Relaxed structures from a DFT study of C on Ga's site at the As core of the 30° Shockley partial in GaAs (F-43m)

They can include metastable forms and reference structures, such as a clean host or a free molecule. Learned potentials proposed many of the starting structures, and made any amorphous part.

The defect in the dipole's cell (As288CGa287, charge -1), relaxed in r2SCAN:
576
Lattice="21.4436 -19.6645 0.9696 20.3312 19.6645 -0.8532 0 0 16.0337" pbc="T T T"
As 12.493 9.376 -0.349
Ga 28.728 10.258 -0.288
As 17.19 6.123 -0.179
As 24.157 6.13 -0.153
Ga 26.462 6.953 -0.206
As 19.492 9.394 -0.162
As 26.434 9.406 -0.211
Ga 14.824 10.2 -0.227
Ga 21.811 10.214 -0.157
As 14.854 12.664 -0.202
Ga 24.137 13.494 -0.153
As 21.918 2.854 -0.072
Ga 17.255 3.672 -0.11
Ga 24.222 3.676 -0.099
Ga 19.512 6.94 -0.147
As 21.821 12.669 -0.123
Ga 17.186 13.481 -0.131
As 24.179 15.947 -0.081
As 17.253 15.938 -0.046
Ga 19.586 16.774 -0.019
Ga 15.006 0.42 0.131
Ga 26.86 -2.862 0.236
As 29.297 -6.951 0.405
As 10.625 -3.685 0.44
As 31.642 -3.593 0.395
Ga 12.883 -2.822 0.361
As 12.622 -0.329 0.438
Ga 10.676 -6.135 0.463
Ga 31.624 -6.077 0.498
As 8.384 -6.968 0.593
Ga 6.163 -2.892 0.708
As 6.356 -0.436 0.847
Ga 33.999 -2.811 0.861
Ga 4.067 0.417 0.943
As 41.215 -0.427 1.106
Ga 38.93 0.413 1.164
As 4.246 2.875 1.201
As 34.161 -0.367 1.278
Ga 6.596 3.685 1.267
As 6.644 6.142 1.369
Ga 34.489 3.749 1.504
As 34.527 6.192 1.532
Ga 8.994 6.899 1.567
Ga 11.33 10.24 1.623
As 32.189 2.996 1.673
As 13.652 6.04 1.738
Ga 29.91 7.009 1.668
As 29.89 9.45 1.689
As 11.463 2.427 1.813
Ga 13.726 3.553 1.845
Ga 27.681 3.684 1.848
As 27.624 6.141 1.788
Ga 15.988 6.898 1.81
As 15.987 9.367 1.787
As 22.974 9.403 1.842
Ga 18.317 10.198 1.838
Ga 25.286 10.23 1.804
As 25.291 12.685 1.837
As 18.442 2.861 1.912
As 25.384 2.857 1.909
Ga 20.752 3.676 1.92
As 20.687 6.13 1.862
Ga 23 6.948 1.852
As 18.34 12.659 1.874
Ga 20.665 13.487 1.89
Ga 23.05 16.78 1.947
As 23.217 -0.42 2.046
As 30.041 -0.412 1.952
Ga 18.584 0.412 2.039
Ga 25.518 0.402 2.007
As 20.725 15.944 1.972
As 16.292 -0.417 2.06
As 18.731 -16.787 2.208
Ga 21.047 -15.96 2.177
As 21.042 -3.686 2.187
Ga 16.394 -2.868 2.204
Ga 23.354 -2.872 2.191
C 11.657 0.354 2.2
As 21.107 -13.503 2.252
Ga 16.497 -12.662 2.309
Ga 23.429 -12.687 2.265
As 16.499 -10.21 2.33
As 23.45 -10.229 2.291
Ga 18.81 -9.403 2.29
Ga 25.776 -9.421 2.336
As 18.788 -6.951 2.27
As 25.768 -6.962 2.308
Ga 14.144 -6.147 2.343
Ga 21.1 -6.139 2.256
As 14.099 -3.695 2.292
As 28.052 -3.687 2.284
Ga 30.372 -2.826 2.32
Ga 11.866 -9.4 2.441
Ga 28.095 -6.145 2.38
Ga 32.167 0.655 2.373
As 30.456 -10.283 2.49
As 11.838 -6.949 2.453
As 32.794 -6.946 2.538
Ga 9.595 -2.811 2.493
Ga 7.266 -6.139 2.624
As 7.301 -3.688 2.687
Ga 35.135 -6.156 2.759
As 35.19 -3.697 2.843
Ga 7.63 0.437 2.799
Ga 37.548 -2.893 2.936
As 2.891 -0.418 2.936
As 9.922 -0.429 3.024
Ga 0.592 0.416 3.013
As 37.786 -0.438 3.148
Ga 35.504 0.364 3.245
As 7.771 2.86 3.283
As 35.617 2.854 3.457
Ga 33.376 7.006 3.549
Ga 10.167 3.476 3.639
As 10.184 5.993 3.579
Ga 31.084 3.852 3.686
As 31.05 6.268 3.675
Ga 12.487 6.904 3.706
As 12.495 9.384 3.652
Ga 28.738 10.236 3.717
As 28.842 2.862 3.839
As 17.198 6.132 3.83
Ga 26.467 6.954 3.798
As 19.495 9.399 3.844
As 26.435 9.405 3.796
Ga 14.824 10.207 3.777
Ga 21.813 10.218 3.849
As 14.848 12.673 3.805
As 12.735 -0.309 3.945
As 14.971 2.862 3.875
As 21.919 2.854 3.935
Ga 17.282 3.686 3.904
Ga 24.222 3.672 3.908
As 24.162 6.127 3.854
Ga 19.518 6.946 3.858
As 21.824 12.674 3.883
Ga 17.181 13.485 3.88
Ga 24.139 13.501 3.855
As 24.189 15.957 3.93
Ga 15.103 0.425 4.007
Ga 22.052 0.402 4.038
Ga 28.912 0.38 3.976
As 17.24 15.942 3.971
Ga 19.572 16.776 3.988
As 19.754 -0.416 4.051
As 26.628 -0.425 4.055
As 22.195 -16.785 4.171
Ga 17.579 -15.962 4.23
Ga 24.529 -15.964 4.183
As 17.569 -3.685 4.206
As 24.53 -3.695 4.219
Ga 19.871 -2.868 4.178
Ga 12.895 -2.837 4.241
As 17.639 -13.501 4.296
As 24.589 -13.505 4.269
Ga 19.951 -12.684 4.264
Ga 26.922 -12.695 4.336
As 19.965 -10.226 4.291
Ga 15.344 -9.401 4.346
Ga 22.283 -9.412 4.291
As 15.32 -6.953 4.331
As 22.266 -6.957 4.27
Ga 17.625 -6.137 4.272
Ga 24.587 -6.149 4.296
Ga 26.849 -2.871 4.253
As 13.04 -10.22 4.416
As 26.952 -10.231 4.356
As 29.299 -6.948 4.412
As 31.657 -3.591 4.4
Ga 29.29 -9.426 4.464
Ga 10.7 -6.17 4.498
Ga 31.628 -6.076 4.503
As 10.647 -3.724 4.506
As 8.396 -6.985 4.605
Ga 6.173 -2.867 4.722
As 6.408 -0.406 4.817
Ga 34.037 -2.849 4.853
Ga 4.091 0.413 4.938
Ga 32.249 0.651 4.858
As 41.176 -0.422 5.111
Ga 38.882 0.415 5.193
As 4.247 2.873 5.213
As 34.371 -0.433 5.273
Ga 6.593 3.683 5.288
As 6.646 6.139 5.379
Ga 34.509 3.755 5.477
As 34.533 6.196 5.531
Ga 9.003 6.881 5.55
As 32.226 2.976 5.635
Ga 11.328 10.24 5.626
As 11.386 2.789 5.743
As 13.681 6.103 5.742
Ga 29.904 7.01 5.708
As 29.892 9.446 5.711
Ga 13.727 3.638 5.833
Ga 27.671 3.684 5.827
As 27.618 6.14 5.797
Ga 16.01 6.932 5.819
As 15.999 9.391 5.793
As 22.963 9.39 5.85
Ga 18.326 10.207 5.846
Ga 25.272 10.205 5.813
As 25.262 12.653 5.847
As 30.238 -0.354 5.948
As 18.447 2.858 5.924
As 25.377 2.854 5.919
Ga 20.756 3.671 5.931
As 20.684 6.124 5.869
Ga 22.996 6.938 5.858
As 18.344 12.664 5.878
Ga 20.666 13.489 5.895
As 16.274 -0.419 6.033
Ga 18.574 0.407 6.027
Ga 25.482 0.4 6.044
As 20.719 15.944 5.973
Ga 23.037 16.784 5.951
As 23.191 -0.424 6.069
Ga 11.576 0.366 6.123
As 18.719 -16.784 6.22
Ga 21.039 -15.958 6.187
As 14.099 -3.663 6.245
As 21.036 -3.686 6.199
Ga 16.401 -2.868 6.198
Ga 23.348 -2.875 6.202
As 21.103 -13.5 6.262
Ga 16.502 -12.661 6.315
Ga 23.426 -12.683 6.274
As 16.501 -10.211 6.341
As 23.45 -10.224 6.301
Ga 18.81 -9.401 6.298
Ga 25.778 -9.414 6.348
As 25.774 -6.953 6.318
As 18.785 -6.949 6.281
Ga 14.152 -6.13 6.326
Ga 21.097 -6.139 6.267
As 28.073 -3.666 6.29
Ga 30.399 -2.788 6.319
Ga 11.886 -9.455 6.442
As 11.88 -7.024 6.443
Ga 28.105 -6.131 6.387
As 30.459 -10.294 6.487
As 32.79 -6.945 6.547
Ga 7.234 -6.2 6.63
Ga 9.535 -3.013 6.604
As 7.229 -3.763 6.708
Ga 35.129 -6.155 6.775
As 35.174 -3.694 6.876
As 2.869 -0.415 6.914
Ga 37.525 -2.879 6.952
Ga 0.582 0.418 6.991
Ga 7.348 0.412 6.952
As 9.521 -0.625 7.237
As 37.703 -0.417 7.188
Ga 35.409 0.447 7.327
As 7.759 2.837 7.306
As 35.597 2.908 7.478
As 10.159 6.065 7.617
Ga 33.378 6.98 7.562
Ga 10.144 3.583 7.666
Ga 31.084 3.728 7.674
As 31.07 6.18 7.675
Ga 12.49 6.922 7.716
As 12.495 9.397 7.66
Ga 28.726 10.231 7.728
As 28.812 2.882 7.839
As 17.198 6.131 7.838
Ga 26.459 6.94 7.81
As 26.429 9.39 7.806
Ga 14.828 10.211 7.786
As 14.854 12.672 7.811
Ga 28.993 0.436 7.914
As 14.951 2.846 7.864
As 21.918 2.851 7.948
Ga 17.261 3.679 7.905
Ga 24.221 3.671 7.919
As 24.153 6.123 7.864
Ga 19.517 6.942 7.867
As 19.49 9.395 7.854
Ga 21.807 10.21 7.859
As 21.808 12.664 7.894
Ga 17.185 13.485 7.883
Ga 24.12 13.483 7.865
As 24.143 15.935 7.94
As 26.691 -0.415 8.036
As 17.245 15.941 7.967
Ga 19.574 16.777 7.992
As 12.937 -0.453 8.076
As 19.724 -0.415 8.065
Ga 15.187 0.402 8.053
Ga 22.024 0.398 8.054
As 22.192 -16.784 8.176
Ga 17.577 -15.952 8.245
Ga 24.524 -15.96 8.191
As 17.559 -3.682 8.215
As 24.534 -3.686 8.229
Ga 19.862 -2.865 8.188
As 17.634 -13.491 8.311
As 24.59 -13.502 8.274
Ga 19.948 -12.678 8.275
Ga 26.927 -12.7 8.35
As 19.963 -10.22 8.303
Ga 22.282 -9.408 8.302
As 22.265 -6.951 8.281
As 15.31 -6.941 8.335
Ga 17.618 -6.135 8.283
Ga 24.588 -6.143 8.306
Ga 12.978 -2.907 8.286
Ga 26.857 -2.865 8.255
As 13.04 -10.243 8.437
As 26.953 -10.236 8.365
Ga 15.336 -9.398 8.352
As 29.298 -6.953 8.417
As 31.643 -3.592 8.411
Ga 29.291 -9.432 8.466
Ga 10.732 -6.303 8.477
Ga 31.624 -6.076 8.512
As 10.754 -3.899 8.479
As 8.393 -7.001 8.61
Ga 6.112 -2.894 8.738
Ga 34.001 -2.809 8.877
As 6.156 -0.426 8.9
Ga 3.913 0.431 8.984
As 41.197 -0.423 9.101
Ga 38.917 0.414 9.168
As 4.222 2.877 9.229
As 34.166 -0.365 9.294
Ga 6.592 3.66 9.309
As 6.641 6.125 9.399
Ga 34.49 3.752 9.525
As 34.525 6.195 9.559
Ga 8.984 6.917 9.583
Ga 11.33 10.246 9.638
As 11.432 2.792 9.721
As 32.19 2.997 9.691
As 13.692 6.123 9.746
Ga 29.907 6.997 9.686
As 29.893 9.434 9.706
As 9.582 -0.637 9.805
Ga 13.743 3.666 9.829
As 27.621 6.133 9.806
Ga 16.017 6.943 9.826
As 16.001 9.399 9.804
Ga 25.274 10.208 9.819
As 25.268 12.656 9.85
As 18.437 2.858 9.93
As 25.38 2.853 9.929
Ga 20.745 3.673 9.938
Ga 27.678 3.677 9.867
As 20.683 6.125 9.88
Ga 22.995 6.939 9.869
As 22.964 9.391 9.859
Ga 18.326 10.212 9.856
As 18.337 12.667 9.89
Ga 20.657 13.487 9.908
As 30.044 -0.412 9.97
Ga 25.505 0.399 10.029
As 20.699 15.941 9.988
Ga 23.013 16.775 9.966
As 16.298 -0.417 10.099
As 23.197 -0.42 10.072
Ga 11.775 0.37 10.085
Ga 18.583 0.408 10.07
As 18.724 -16.786 10.224
Ga 21.038 -15.956 10.193
As 21.029 -3.68 10.211
Ga 16.408 -2.868 10.221
Ga 23.344 -2.871 10.211
As 21.104 -13.499 10.268
Ga 16.493 -12.652 10.331
Ga 23.427 -12.684 10.281
As 23.449 -10.227 10.308
Ga 18.804 -9.395 10.31
As 25.767 -6.962 10.327
As 18.777 -6.941 10.295
Ga 21.091 -6.134 10.277
As 14.121 -3.696 10.304
As 28.053 -3.69 10.302
Ga 30.373 -2.828 10.338
As 16.49 -10.195 10.357
Ga 25.777 -9.42 10.357
Ga 28.097 -6.151 10.398
Ga 14.158 -6.148 10.357
Ga 9.576 -3.026 10.431
Ga 32.171 0.655 10.391
As 30.452 -10.27 10.507
Ga 11.886 -9.463 10.466
As 11.882 -7.036 10.478
As 32.794 -6.941 10.555
Ga 7.24 -6.186 10.633
As 7.254 -3.747 10.693
Ga 35.135 -6.153 10.775
As 35.19 -3.694 10.86
Ga 7.494 0.356 10.852
Ga 37.547 -2.89 10.955
As 2.781 -0.425 10.964
Ga 0.515 0.421 11.034
As 37.792 -0.436 11.166
Ga 35.509 0.364 11.264
As 7.807 2.793 11.3
As 35.616 2.855 11.478
Ga 10.175 3.569 11.649
As 10.168 6.056 11.618
Ga 33.377 7.008 11.585
Ga 31.085 3.853 11.706
As 31.05 6.269 11.697
Ga 12.493 6.925 11.723
As 12.496 9.4 11.671
Ga 28.735 10.23 11.731
As 17.195 6.129 11.846
Ga 26.463 6.95 11.816
As 26.432 9.399 11.812
Ga 14.827 10.217 11.797
As 14.848 12.681 11.825
As 14.938 2.851 11.871
As 28.843 2.862 11.858
Ga 17.251 3.676 11.912
Ga 24.216 3.669 11.927
As 24.158 6.123 11.872
Ga 19.514 6.94 11.877
As 19.491 9.394 11.862
Ga 21.808 10.211 11.867
As 21.814 12.665 11.899
Ga 17.181 13.488 11.9
Ga 24.126 13.488 11.869
As 24.163 15.939 11.935
Ga 28.913 0.38 11.993
As 21.912 2.852 11.954
As 17.236 15.944 11.992
Ga 19.567 16.777 12.013
As 19.72 -0.411 12.103
As 26.627 -0.426 12.07
Ga 15.108 0.401 12.079
Ga 22.028 0.401 12.07
As 22.178 -16.783 12.189
Ga 17.576 -15.96 12.248
Ga 24.512 -15.956 12.206
As 17.552 -3.672 12.246
As 24.527 -3.693 12.236
Ga 19.858 -2.862 12.208
As 12.832 -0.42 12.203
As 17.637 -13.498 12.314
As 24.584 -13.5 12.288
Ga 19.949 -12.681 12.282
As 19.963 -10.224 12.308
Ga 22.281 -9.411 12.309
As 22.263 -6.956 12.288
Ga 17.613 -6.125 12.303
Ga 24.584 -6.147 12.313
Ga 12.942 -2.872 12.297
Ga 26.847 -2.873 12.269
Ga 26.924 -12.704 12.362
As 26.953 -10.238 12.376
Ga 15.334 -9.377 12.378
As 29.301 -6.952 12.433
As 15.302 -6.921 12.379
As 31.659 -3.593 12.419
As 13.039 -10.218 12.468
Ga 29.29 -9.432 12.491
Ga 10.707 -6.199 12.465
Ga 31.63 -6.079 12.523
As 10.687 -3.769 12.459
As 8.396 -6.995 12.611
Ga 6.137 -2.88 12.73
As 6.255 -0.422 12.849
Ga 34.039 -2.85 12.872
Ga 3.988 0.413 12.942
Ga 32.254 0.649 12.876
As 41.163 -0.423 13.156
Ga 38.873 0.412 13.225
As 4.235 2.865 13.223
As 34.376 -0.435 13.292
Ga 6.606 3.633 13.293
As 6.648 6.104 13.398
Ga 34.51 3.755 13.501
As 34.534 6.196 13.561
Ga 8.995 6.873 13.601
As 9.435 -0.568 13.73
As 11.426 2.785 13.732
As 32.227 2.976 13.654
Ga 29.905 7.021 13.727
As 29.889 9.459 13.732
Ga 11.328 10.233 13.653
Ga 13.731 3.663 13.838
Ga 27.672 3.689 13.844
As 13.687 6.12 13.756
As 27.62 6.146 13.815
Ga 16.013 6.94 13.833
As 16.002 9.397 13.811
Ga 25.274 10.211 13.827
As 18.43 2.857 13.938
As 25.378 2.856 13.935
Ga 20.744 3.669 13.948
As 20.68 6.122 13.889
Ga 22.993 6.938 13.876
As 22.964 9.391 13.867
Ga 18.328 10.21 13.864
As 18.347 12.666 13.897
As 25.269 12.66 13.857
Ga 20.669 13.489 13.915
As 30.241 -0.355 13.963
As 20.726 15.944 13.993
Ga 23.047 16.78 13.969
As 16.204 -0.403 14.147
As 23.193 -0.424 14.086
Ga 18.525 0.408 14.096
Ga 25.483 0.401 14.059
As 18.715 -16.786 14.238
Ga 21.033 -15.958 14.207
As 21.034 -3.686 14.219
Ga 16.374 -2.851 14.242
Ga 23.346 -2.874 14.22
Ga 11.56 0.365 14.221
As 21.102 -13.501 14.279
Ga 16.502 -12.657 14.334
Ga 23.424 -12.682 14.293
As 23.45 -10.224 14.317
Ga 18.809 -9.399 14.318
As 25.775 -6.952 14.332
As 18.783 -6.947 14.302
Ga 21.095 -6.138 14.285
As 28.075 -3.667 14.306
Ga 30.4 -2.789 14.336
As 16.5 -10.206 14.362
Ga 25.778 -9.412 14.364
Ga 14.126 -6.089 14.39
Ga 28.106 -6.131 14.405
As 14.062 -3.617 14.355
Ga 9.52 -2.861 14.446
As 30.457 -10.3 14.525
Ga 11.87 -9.403 14.479
As 11.843 -6.955 14.486
As 32.79 -6.95 14.569
Ga 7.24 -6.179 14.632
As 7.253 -3.746 14.694
Ga 35.129 -6.157 14.797
As 35.175 -3.695 14.897
Ga 7.535 0.349 14.885
Ga 37.527 -2.881 14.976
As 2.88 -0.421 14.964
Ga 0.593 0.415 15.035
As 37.705 -0.42 15.22
As 7.766 2.792 15.323
Ga 35.41 0.443 15.351
As 35.6 2.902 15.497
Ga 33.372 7 15.583
Ga 10.141 3.474 15.658
Ga 31.085 3.733 15.691
As 10.174 5.993 15.664
As 31.069 6.186 15.692
Ga 12.486 6.893 15.742
Ga 28.998 0.439 15.927
As 14.934 2.854 15.88
As 28.814 2.885 15.855
As 26.697 -0.413 16.048
As 19.736 -0.417 16.086
Ga 22.033 0.402 16.071
As 22.196 -16.786 16.192
Ga 24.528 -15.963 16.204
As 17.555 -3.682 16.239
As 24.539 -3.687 16.242
Ga 19.86 -2.868 16.21
Ga 17.579 -15.956 16.263
As 17.638 -13.496 16.325
As 24.589 -13.505 16.292
Ga 19.95 -12.681 16.292
As 19.968 -10.224 16.317
Ga 22.285 -9.41 16.317
As 22.27 -6.954 16.295
Ga 17.615 -6.134 16.304
Ga 24.591 -6.143 16.32
Ga 26.925 -12.702 16.355
As 26.952 -10.237 16.377
Ga 15.334 -9.396 16.373
As 15.306 -6.942 16.363
As 13.029 -10.215 16.461
Ga 29.289 -9.429 16.491
